Relaxed structures: F-43m CdSe(110) on Fm-3m PbSe(110)

3 cells of CdSe(110) on 3 of PbSe(110), with [1-1-2] along [1-1-2]; the film is strained by +0.6% and +0.6% in the plane and −0.5% along its normal. The learned potential PET-MAD placed the film on the substrate, for up to three pairs of terminations. DFT then relaxed up to 6 Å on each side of the interface, with the rest of the substrate held and the rest of the film rigid, and the same atoms of each slab alone.

The interface (33 Cd, 33 Pb and 66 Se atoms), relaxed in r2SCAN+rVV10:
132
Lattice="4.3452 6.145 0 -8.6904 6.145 0 0 0 60.48" pbc="T T F"
Se -0.003 2.986 7.338
Se -4.348 9.132 7.338
Se -0.003 9.132 7.338
Pb 0.002 0.197 7.376
Pb -4.344 6.342 7.376
Pb 0.002 6.342 7.376
Pb -2.175 3.083 9.282
Pb 2.17 3.083 9.282
Se -6.516 6.138 9.306
Se -2.171 6.138 9.306
Se 2.174 6.138 9.306
Pb -2.175 9.228 9.282
Pb 0.001 0.026 11.689
Se 0.002 3.039 11.69
Pb -4.344 6.171 11.689
Pb 0.001 6.171 11.689
Se -4.343 9.184 11.69
Se 0.002 9.185 11.69
Pb -2.173 3.072 13.772
Pb 2.173 3.073 13.772
Se -6.518 6.145 13.772
Se -2.173 6.145 13.772
Se 2.173 6.145 13.772
Pb -2.173 9.217 13.772
Pb 0 0 15.944
Se -4.345 3.072 15.944
Se 0 3.072 15.944
Pb -4.345 6.145 15.944
Pb 0 6.145 15.944
Se -4.345 9.217 15.944
Pb -2.173 3.072 18.117
Pb 2.173 3.073 18.117
Se -6.518 6.145 18.117
Se -2.173 6.145 18.117
Se 2.173 6.145 18.117
Pb -2.173 9.217 18.117
Pb 0 0 20.289
Se -4.345 3.072 20.289
Se 0 3.072 20.289
Pb -4.345 6.145 20.289
Pb 0 6.145 20.289
Se -4.345 9.217 20.289
Pb -2.173 3.072 22.462
Pb 2.173 3.073 22.462
Se -6.518 6.145 22.462
Se -2.173 6.145 22.462
Se 2.173 6.145 22.462
Pb -2.173 9.217 22.462
Pb 4.304 6.158 24.54
Se -0.024 9.209 24.529
Se 0.107 3.046 24.597
Pb -4.338 6.222 24.601
Pb -0.06 6.194 24.616
Se -4.402 9.205 24.584
Pb -2.226 3.156 26.737
Se 2.111 6.131 26.832
Se -2.149 6.189 26.849
Pb -2.226 9.241 26.881
Pb 2.02 3.094 26.97
Se -6.508 6.176 26.996
Se -4.299 3.202 28.625
Pb 4.232 6.135 28.799
Se -0.212 2.878 28.891
Pb -0.026 6.524 28.917
Pb -4.469 6.226 29.076
Se -4.236 9.17 29.114
Se -6.489 6.224 31.341
Cd -2.895 9.726 31.378
Cd 0.541 2.204 31.463
Se 1.27 4.711 31.511
Se -0.802 8.115 31.61
Cd -0.937 5.659 32.405
Se -1.114 1.443 33.491
Cd -5.107 6.84 33.55
Cd -3.517 2.571 33.569
Se -4.233 9.345 33.649
Cd 2.562 5.021 33.758
Se -3.01 5.168 33.795
Se 0.879 4.391 35.74
Cd 0.142 1.83 35.8
Cd -1.358 5.826 35.817
Se -6.449 6.333 35.781
Se -0.602 8.348 35.792
Cd -2.75 9.894 35.777
Se -1.347 1.236 37.926
Cd -3.506 2.776 37.926
Cd 2.287 4.825 37.926
Se -2.795 5.333 37.926
Cd -4.955 6.873 37.926
Se -4.244 9.429 37.926
Cd 0.115 1.752 40.075
Se 0.826 4.308 40.075
Cd -1.334 5.849 40.075
Se -6.416 6.357 40.075
Se -0.623 8.405 40.075
Cd -2.782 9.946 40.075
Se -1.347 1.236 42.225
Cd -3.506 2.776 42.225
Cd 2.287 4.825 42.225
Se -2.795 5.333 42.225
Cd -4.955 6.873 42.225
Se -4.244 9.429 42.225
Cd 0.115 1.752 44.375
Se 0.826 4.308 44.375
Cd -1.334 5.849 44.375
Se -6.416 6.357 44.375
Se -0.623 8.405 44.375
Cd -2.782 9.946 44.375
Se -1.347 1.236 46.525
Cd -3.506 2.776 46.525
Cd 2.287 4.825 46.525
Se -2.795 5.333 46.525
Cd -4.955 6.873 46.525
Se -4.244 9.429 46.525
Cd 0.151 1.766 48.621
Cd -1.297 5.863 48.621
Cd -2.746 9.96 48.621
Se 0.867 4.325 48.703
Se -6.375 6.373 48.703
Se -0.582 8.421 48.703
Se -1.33 1.244 50.769
Se -2.778 5.341 50.769
Se -4.227 9.438 50.769
Cd -3.489 2.785 50.927
Cd 2.304 4.833 50.927
Cd -4.938 6.881 50.927
Cd 0.569 1.912 52.414
Cd -0.879 6.009 52.414
Cd -2.328 10.105 52.414
Se 0.983 4.363 53.136
Se -6.259 6.411 53.136
Se -0.465 8.46 53.136

The strained slab of F-43m CdSe(110) alone (33 Cd and 33 Se atoms), relaxed in r2SCAN+rVV10:
66
Lattice="4.3452 6.145 0 -8.6904 6.145 0 0 0 35.84" pbc="T T F"
Se 0.957 4.366 7.01
Se -6.283 6.413 7.012
Se -0.491 8.462 7.01
Cd 0.548 1.916 7.733
Cd -0.903 6.013 7.734
Cd -2.35 10.109 7.733
Cd -3.508 2.789 9.217
Cd 2.286 4.84 9.216
Cd -4.956 6.886 9.219
Se -1.349 1.25 9.379
Se -2.798 5.344 9.38
Se -4.247 9.443 9.379
Se 0.847 4.329 11.438
Se -6.396 6.377 11.439
Se -0.602 8.426 11.438
Cd 0.133 1.771 11.525
Cd -1.315 5.868 11.525
Cd -2.765 9.964 11.525
Se -1.369 1.239 13.619
Cd -3.528 2.78 13.619
Cd 2.265 4.828 13.619
Se -2.817 5.336 13.619
Cd -4.977 6.876 13.619
Se -4.266 9.432 13.619
Cd 0.093 1.756 15.769
Se 0.804 4.312 15.769
Cd -1.356 5.852 15.769
Se -6.438 6.36 15.769
Se -0.645 8.408 15.769
Cd -2.804 9.949 15.769
Se -1.369 1.239 17.919
Cd -3.528 2.78 17.919
Cd 2.265 4.828 17.919
Se -2.817 5.336 17.919
Cd -4.977 6.876 17.919
Se -4.266 9.432 17.919
Cd 0.093 1.756 20.069
Se 0.804 4.312 20.069
Cd -1.356 5.852 20.069
Se -6.438 6.36 20.069
Se -0.645 8.408 20.069
Cd -2.804 9.949 20.069
Se -1.369 1.239 22.218
Cd -3.528 2.78 22.218
Cd 2.265 4.828 22.218
Se -2.817 5.336 22.218
Cd -4.977 6.876 22.218
Se -4.266 9.432 22.218
Cd 0.129 1.769 24.314
Cd -1.319 5.866 24.314
Cd -2.768 9.963 24.314
Se 0.845 4.328 24.396
Se -6.397 6.376 24.396
Se -0.604 8.425 24.396
Se -1.352 1.248 26.462
Se -2.8 5.344 26.462
Se -4.249 9.441 26.462
Cd -3.511 2.788 26.621
Cd 2.282 4.837 26.621
Cd -4.96 6.885 26.621
Cd 0.547 1.915 28.108
Cd -0.901 6.012 28.108
Cd -2.35 10.109 28.108
Se 0.961 4.366 28.83
Se -6.281 6.415 28.83
Se -0.487 8.463 28.83
